Relaxed structures from a DFT study of CH3C(CH3)NC(CH3)(O)O adsorbed on Cu(111)

They can include metastable forms and reference structures, such as a clean host or a free molecule. Learned potentials proposed many of the starting structures, and made any amorphous part.

A slab (C5Cu64H9NO2), relaxed in rev-vdW-DF2 with the first 32 atoms held:
81
Lattice="10.2041 0 0 -5.102 8.837 0 0 0 25" pbc="T T F"
Cu 1.276 0.736 6
Cu 3.826 0.736 6
Cu 6.378 0.736 6
Cu 8.929 0.736 6
Cu 0 2.946 6
Cu 2.551 2.946 6
Cu 5.102 2.946 6
Cu 7.653 2.946 6
Cu -1.276 5.155 6
Cu 1.275 5.155 6
Cu 3.826 5.155 6
Cu 6.378 5.155 6
Cu -2.551 7.364 6
Cu 0 7.364 6
Cu 2.551 7.364 6
Cu 5.102 7.364 6
Cu 0 0 8.083
Cu 2.551 0 8.083
Cu 5.102 0 8.083
Cu 7.653 0 8.083
Cu -1.276 2.209 8.083
Cu 1.275 2.209 8.083
Cu 3.826 2.209 8.083
Cu 6.378 2.209 8.083
Cu -2.551 4.418 8.083
Cu 0 4.418 8.083
Cu 2.551 4.418 8.083
Cu 5.102 4.418 8.083
Cu -3.827 6.628 8.083
Cu -1.276 6.628 8.083
Cu 1.276 6.628 8.083
Cu 3.826 6.628 8.083
Cu -0.028 1.489 10.133
Cu 2.539 1.472 10.113
Cu 5.091 1.491 10.145
Cu 7.628 1.49 10.137
Cu -1.305 3.7 10.141
Cu 1.255 3.698 10.137
Cu 3.809 3.69 10.128
Cu -0.029 5.91 10.139
Cu 2.525 5.915 10.148
Cu -1.288 8.11 10.123
Cu 6.342 3.717 10.176
Cu -2.607 5.891 10.175
Cu 5.075 5.924 10.196
Cu -3.873 8.102 10.171
Cu 1.291 8.099 10.189
Cu 3.817 8.099 10.207
Cu 1.267 0.809 12.147
Cu 3.722 5.054 12.12
Cu 3.814 0.745 12.186
Cu 6.362 0.753 12.213
Cu 8.893 0.814 12.191
Cu 2.496 2.915 12.158
Cu 5.065 2.913 12.224
Cu -0.044 2.974 12.205
Cu 7.626 2.97 12.196
Cu 1.186 5.144 12.177
Cu -1.312 5.178 12.207
Cu -2.525 7.402 12.164
Cu -0.02 7.381 12.205
Cu 6.359 5.215 12.307
Cu 2.548 7.406 12.336
Cu 5.148 7.532 12.381
O 3.249 6.106 13.736
O 5.228 4.889 13.908
N 5.175 7.166 14.425
H 0.961 0.731 14.466
C 4.43 5.871 14.495
H 2.564 0.064 14.924
C 1.497 0.113 15.204
C -4.19 7.577 15.313
H 3.154 4.673 15.69
C 3.935 5.422 15.874
H 1.448 0.612 16.187
H 6.639 5.712 16.203
H 3.483 6.264 16.419
H 4.721 4.958 16.476
C -3.672 6.769 16.475
H -2.69 7.164 16.771
H 5.87 6.845 17.35

A slab (C5Cu64H9NO2), relaxed in rev-vdW-DF2 with the first 32 atoms held:
81
Lattice="10.2041 0 0 -5.102 8.837 0 0 0 25" pbc="T T F"
Cu 1.276 0.736 6
Cu 3.826 0.736 6
Cu 6.378 0.736 6
Cu 8.929 0.736 6
Cu 0 2.946 6
Cu 2.551 2.946 6
Cu 5.102 2.946 6
Cu 7.653 2.946 6
Cu -1.276 5.155 6
Cu 1.275 5.155 6
Cu 3.826 5.155 6
Cu 6.378 5.155 6
Cu -2.551 7.364 6
Cu 0 7.364 6
Cu 2.551 7.364 6
Cu 5.102 7.364 6
Cu 0 0 8.083
Cu 2.551 0 8.083
Cu 5.102 0 8.083
Cu 7.653 0 8.083
Cu -1.276 2.209 8.083
Cu 1.275 2.209 8.083
Cu 3.826 2.209 8.083
Cu 6.378 2.209 8.083
Cu -2.551 4.418 8.083
Cu 0 4.418 8.083
Cu 2.551 4.418 8.083
Cu 5.102 4.418 8.083
Cu -3.827 6.628 8.083
Cu -1.276 6.628 8.083
Cu 1.276 6.628 8.083
Cu 3.826 6.628 8.083
Cu -0.026 1.475 10.142
Cu 2.524 1.483 10.14
Cu 7.626 1.479 10.139
Cu -1.301 3.694 10.135
Cu 1.251 3.689 10.133
Cu -2.579 5.915 10.131
Cu -0.021 5.923 10.113
Cu -1.312 8.125 10.143
Cu 1.246 8.126 10.122
Cu 5.069 1.529 10.188
Cu 3.807 3.712 10.209
Cu 6.349 3.691 10.153
Cu 2.549 5.892 10.167
Cu 5.062 5.89 10.2
Cu -3.862 8.094 10.18
Cu 3.831 8.093 10.172
Cu 1.186 5.161 12.149
Cu 6.477 5.164 12.132
Cu 1.239 0.746 12.201
Cu 8.898 0.739 12.209
Cu 3.791 0.763 12.211
Cu 6.344 0.759 12.201
Cu -0.03 2.94 12.207
Cu 2.471 2.922 12.195
Cu 7.68 2.921 12.178
Cu -1.255 5.168 12.156
Cu -2.529 7.403 12.223
Cu -0.03 7.398 12.186
Cu 2.478 7.415 12.161
Cu 5.04 2.962 12.333
Cu 5.033 7.368 12.31
Cu 3.63 5.153 12.371
O 5.832 4.163 13.752
O 5.918 6.48 13.874
N 3.953 5.336 14.416
H 1.424 4.949 14.484
C 5.444 5.314 14.49
H 1.227 6.694 14.864
C 1.704 5.751 15.185
C 3.189 5.913 15.281
H 7.102 4.811 15.711
C 6.065 5.13 15.878
H 4.531 7.395 16.097
H 1.296 5.511 16.182
H 5.544 4.336 16.433
C 3.647 6.819 16.395
H 6.078 6.054 16.462
H 2.832 7.515 16.641
H 3.881 6.253 17.309

A slab (C5Cu64H9NO2), relaxed in rev-vdW-DF2 with the first 32 atoms held:
81
Lattice="10.2041 0 0 -5.102 8.837 0 0 0 25" pbc="T T F"
Cu 1.276 0.736 6
Cu 3.826 0.736 6
Cu 6.378 0.736 6
Cu 8.929 0.736 6
Cu 0 2.946 6
Cu 2.551 2.946 6
Cu 5.102 2.946 6
Cu 7.653 2.946 6
Cu -1.276 5.155 6
Cu 1.275 5.155 6
Cu 3.826 5.155 6
Cu 6.378 5.155 6
Cu -2.551 7.364 6
Cu 0 7.364 6
Cu 2.551 7.364 6
Cu 5.102 7.364 6
Cu 0 0 8.083
Cu 2.551 0 8.083
Cu 5.102 0 8.083
Cu 7.653 0 8.083
Cu -1.276 2.209 8.083
Cu 1.275 2.209 8.083
Cu 3.826 2.209 8.083
Cu 6.378 2.209 8.083
Cu -2.551 4.418 8.083
Cu 0 4.418 8.083
Cu 2.551 4.418 8.083
Cu 5.102 4.418 8.083
Cu -3.827 6.628 8.083
Cu -1.276 6.628 8.083
Cu 1.276 6.628 8.083
Cu 3.826 6.628 8.083
Cu -1.292 3.688 10.132
Cu -2.567 5.894 10.123
Cu -0.019 5.896 10.13
Cu 2.522 5.916 10.14
Cu 5.082 5.911 10.143
Cu -3.849 8.127 10.15
Cu -1.302 8.102 10.111
Cu 3.799 8.124 10.147
Cu -0.022 1.487 10.155
Cu 2.537 1.492 10.169
Cu 5.077 1.503 10.167
Cu 7.6 1.481 10.189
Cu 1.283 3.677 10.186
Cu 3.798 3.699 10.167
Cu 6.345 3.696 10.161
Cu 1.239 8.146 10.177
Cu 3.761 0.617 12.123
Cu 1.23 0.756 12.231
Cu 8.889 0.768 12.221
Cu -0.027 2.968 12.212
Cu 7.661 2.993 12.204
Cu 5.146 3.085 12.216
Cu -1.299 5.162 12.204
Cu 1.254 5.18 12.202
Cu 6.369 5.222 12.191
Cu 3.792 5.268 12.176
Cu -2.602 7.338 12.163
Cu -0.027 7.305 12.172
Cu 2.511 7.414 12.209
Cu 5.067 7.412 12.211
Cu 6.343 0.816 12.349
Cu 2.505 2.97 12.318
O 3.915 2.885 13.732
O 4.854 0.752 13.775
C 4.131 1.722 14.513
N 2.784 1.196 14.821
H -4.168 7.579 15.15
H 0.464 0.462 15.344
C 2.584 0.09 15.44
H 5.84 2.619 15.447
H -1.76 6.937 15.585
H -0.476 8.173 15.595
C -3.946 8.52 15.685
C 4.898 2.15 15.764
C -1.488 7.945 15.939
H 4.303 2.883 16.324
H 5.126 1.293 16.411
H -4.11 8.321 16.756
H -1.516 7.905 17.041

A slab (C5Cu64H9NO2), relaxed in rev-vdW-DF2 with the first 32 atoms held:
81
Lattice="10.2041 0 0 -5.102 8.837 0 0 0 25" pbc="T T F"
Cu 1.276 0.736 6
Cu 3.826 0.736 6
Cu 6.378 0.736 6
Cu 8.929 0.736 6
Cu 0 2.946 6
Cu 2.551 2.946 6
Cu 5.102 2.946 6
Cu 7.653 2.946 6
Cu -1.276 5.155 6
Cu 1.275 5.155 6
Cu 3.826 5.155 6
Cu 6.378 5.155 6
Cu -2.551 7.364 6
Cu 0 7.364 6
Cu 2.551 7.364 6
Cu 5.102 7.364 6
Cu 0 0 8.083
Cu 2.551 0 8.083
Cu 5.102 0 8.083
Cu 7.653 0 8.083
Cu -1.276 2.209 8.083
Cu 1.275 2.209 8.083
Cu 3.826 2.209 8.083
Cu 6.378 2.209 8.083
Cu -2.551 4.418 8.083
Cu 0 4.418 8.083
Cu 2.551 4.418 8.083
Cu 5.102 4.418 8.083
Cu -3.827 6.628 8.083
Cu -1.276 6.628 8.083
Cu 1.276 6.628 8.083
Cu 3.826 6.628 8.083
Cu 2.532 1.49 10.14
Cu 3.795 3.687 10.146
Cu 6.351 3.697 10.136
Cu -2.574 5.91 10.137
Cu -0.017 5.912 10.14
Cu 2.518 5.899 10.131
Cu 5.06 5.906 10.124
Cu -3.851 8.118 10.14
Cu -1.295 8.124 10.146
Cu 3.797 8.122 10.143
Cu -0.04 1.49 10.182
Cu 5.107 1.481 10.19
Cu 7.631 1.497 10.176
Cu -1.284 3.702 10.15
Cu 1.218 3.675 10.192
Cu 1.259 8.14 10.175
Cu 7.569 3.114 12.14
Cu 1.28 0.743 12.194
Cu 8.957 0.675 12.211
Cu 3.801 0.764 12.213
Cu 2.509 2.958 12.218
Cu 5.045 2.989 12.225
Cu 1.236 5.169 12.206
Cu 3.787 5.164 12.204
Cu 6.316 5.234 12.168
Cu -1.295 5.263 12.175
Cu 2.517 7.308 12.179
Cu -2.577 7.404 12.215
Cu -0.026 7.401 12.203
Cu 5.089 7.361 12.186
Cu 6.338 0.779 12.33
Cu -0.031 2.954 12.35
O 7.747 0.805 13.755
O -1.516 2.938 13.768
C 7.985 1.97 14.531
N 6.653 2.495 14.88
H 4.807 4.966 15.187
H -2.925 5.595 15.349
H -0.476 1.088 15.42
H 4.349 3.248 15.421
C 6.469 3.627 15.454
H -1.678 4.355 15.608
C 5.046 4.035 15.731
C 8.788 1.545 15.76
C 7.504 4.644 15.863
H 8.214 0.803 16.33
H -1.186 2.402 16.405
H 4.908 4.251 16.803
H -2.785 4.848 16.942

A slab (C5Cu64H9NO2), relaxed in rev-vdW-DF2 with the first 32 atoms held:
81
Lattice="10.2041 0 0 -5.102 8.837 0 0 0 25" pbc="T T F"
Cu 1.276 0.736 6
Cu 3.826 0.736 6
Cu 6.378 0.736 6
Cu 8.929 0.736 6
Cu 0 2.946 6
Cu 2.551 2.946 6
Cu 5.102 2.946 6
Cu 7.653 2.946 6
Cu -1.276 5.155 6
Cu 1.275 5.155 6
Cu 3.826 5.155 6
Cu 6.378 5.155 6
Cu -2.551 7.364 6
Cu 0 7.364 6
Cu 2.551 7.364 6
Cu 5.102 7.364 6
Cu 0 0 8.083
Cu 2.551 0 8.083
Cu 5.102 0 8.083
Cu 7.653 0 8.083
Cu -1.276 2.209 8.083
Cu 1.275 2.209 8.083
Cu 3.826 2.209 8.083
Cu 6.378 2.209 8.083
Cu -2.551 4.418 8.083
Cu 0 4.418 8.083
Cu 2.551 4.418 8.083
Cu 5.102 4.418 8.083
Cu -3.827 6.628 8.083
Cu -1.276 6.628 8.083
Cu 1.276 6.628 8.083
Cu 3.826 6.628 8.083
Cu -0.033 1.484 10.147
Cu 2.525 1.481 10.144
Cu 1.24 3.695 10.139
Cu -2.564 5.913 10.111
Cu -0.013 5.905 10.13
Cu -3.86 8.107 10.149
Cu -1.285 8.113 10.123
Cu 1.263 8.111 10.132
Cu 5.074 1.494 10.162
Cu 7.62 1.513 10.189
Cu -1.332 3.691 10.176
Cu 3.798 3.699 10.167
Cu 6.34 3.688 10.166
Cu 2.561 5.886 10.187
Cu 5.079 5.894 10.169
Cu 3.803 8.112 10.154
Cu 6.448 5.271 12.122
Cu 1.218 0.742 12.212
Cu 3.765 0.71 12.191
Cu 6.341 0.704 12.203
Cu 8.883 0.753 12.221
Cu 5.003 2.837 12.217
Cu 2.437 2.919 12.176
Cu -0.061 2.955 12.208
Cu -1.237 5.207 12.173
Cu 1.245 5.16 12.203
Cu -2.553 7.421 12.163
Cu -0.018 7.38 12.204
Cu 2.52 7.375 12.213
Cu 5.064 7.395 12.23
Cu 7.57 2.931 12.345
Cu 3.787 5.183 12.322
O 4.572 4.006 13.735
O 6.89 4.249 13.767
C 5.693 4.388 14.514
N 5.485 5.815 14.837
H -3.494 8.634 15.161
H 5.769 2.451 15.43
C 6.358 6.532 15.445
H 4.986 8.191 15.375
H -1.737 6.847 15.534
H -2.183 5.123 15.588
C -4.194 7.973 15.701
C 5.709 3.498 15.757
C -2.474 6.123 15.92
H 4.78 3.645 16.322
H 6.568 3.722 16.401
H -4.089 8.21 16.773
H -2.427 6.188 17.02
